Relaxed structures: LaOCl on Cu2WS4

In the stack, the two sheets are strained by up to about 3% to share a cell.

The stack (Cl18Cu10La18O18S20W5), relaxed in r2SCAN+rVV10:
89
Lattice="12.0125 0 0 0 12.0125 0 0 0 25.2301" pbc="T T F"
S 1.728 0.586 6.989
S 5.482 1.831 6.999
S 8.928 2.978 7.002
S 0.677 4.232 6.996
S 4.13 5.377 6.997
S 7.885 6.633 6.998
S 11.336 7.779 6.994
S 3.083 9.032 6.998
S 6.533 10.183 6.996
S 10.281 11.431 6.987
Cu 6.008 0.001 8.288
W 12.01 0 8.276
Cu 9.604 1.188 8.291
Cu 1.188 2.405 8.294
W 7.205 2.402 8.3
Cu 4.81 3.608 8.299
W 2.402 4.807 8.293
Cu 8.404 4.808 8.301
Cu 0.001 6.006 8.296
Cu 3.611 7.204 8.298
W 9.613 7.203 8.293
Cu 7.203 8.404 8.296
W 4.806 9.612 8.292
Cu 10.821 9.606 8.286
Cu 2.408 10.825 8.285
S 7.777 0.672 9.59
S 11.424 1.718 9.58
S 2.969 3.085 9.597
S 6.634 4.124 9.61
S 10.188 5.48 9.595
S 1.831 6.533 9.59
S 5.38 7.895 9.607
S 9.044 8.925 9.593
S 0.585 10.284 9.559
S 4.232 11.345 9.576
Cl 4.326 2.16 12.837
Cl 8.331 2.183 12.842
Cl 0.3 6.175 12.842
Cl 4.31 6.169 12.83
Cl 8.312 6.18 12.83
Cl 8.31 10.196 12.842
Cl 0.327 2.18 12.862
Cl 0.303 10.177 12.887
Cl 4.309 10.167 12.864
La 2.314 0.171 14.28
La 6.316 0.171 14.275
La 10.319 0.172 14.277
La 2.314 4.175 14.272
La 6.317 4.175 14.268
La 10.32 4.176 14.275
La 2.314 8.176 14.278
La 6.314 8.176 14.271
La 10.318 8.176 14.275
O 0.311 0.171 15.53
O 4.314 0.17 15.531
O 8.318 0.171 15.529
O 2.314 2.174 15.529
O 6.316 2.173 15.528
O 10.321 2.172 15.528
O 0.31 4.176 15.528
O 4.315 4.174 15.526
O 8.318 4.175 15.528
O 2.312 6.175 15.528
O 6.316 6.175 15.526
O 10.318 6.175 15.529
O 0.309 8.176 15.53
O 4.315 8.175 15.528
O 8.317 8.178 15.527
O 2.313 10.18 15.532
O 6.316 10.181 15.528
O 10.318 10.181 15.53
La 0.311 2.174 16.782
La 4.315 2.174 16.782
La 8.318 2.173 16.782
La 0.309 6.176 16.782
La 4.315 6.175 16.782
La 8.318 6.176 16.783
La 0.31 10.18 16.781
La 4.315 10.179 16.782
La 8.317 10.18 16.782
Cl 2.313 0.169 18.218
Cl 6.317 0.17 18.219
Cl 10.321 0.173 18.221
Cl 2.313 4.176 18.219
Cl 6.317 4.176 18.22
Cl 10.321 4.176 18.218
Cl 2.314 8.179 18.22
Cl 6.315 8.178 18.219
Cl 10.32 8.178 18.22
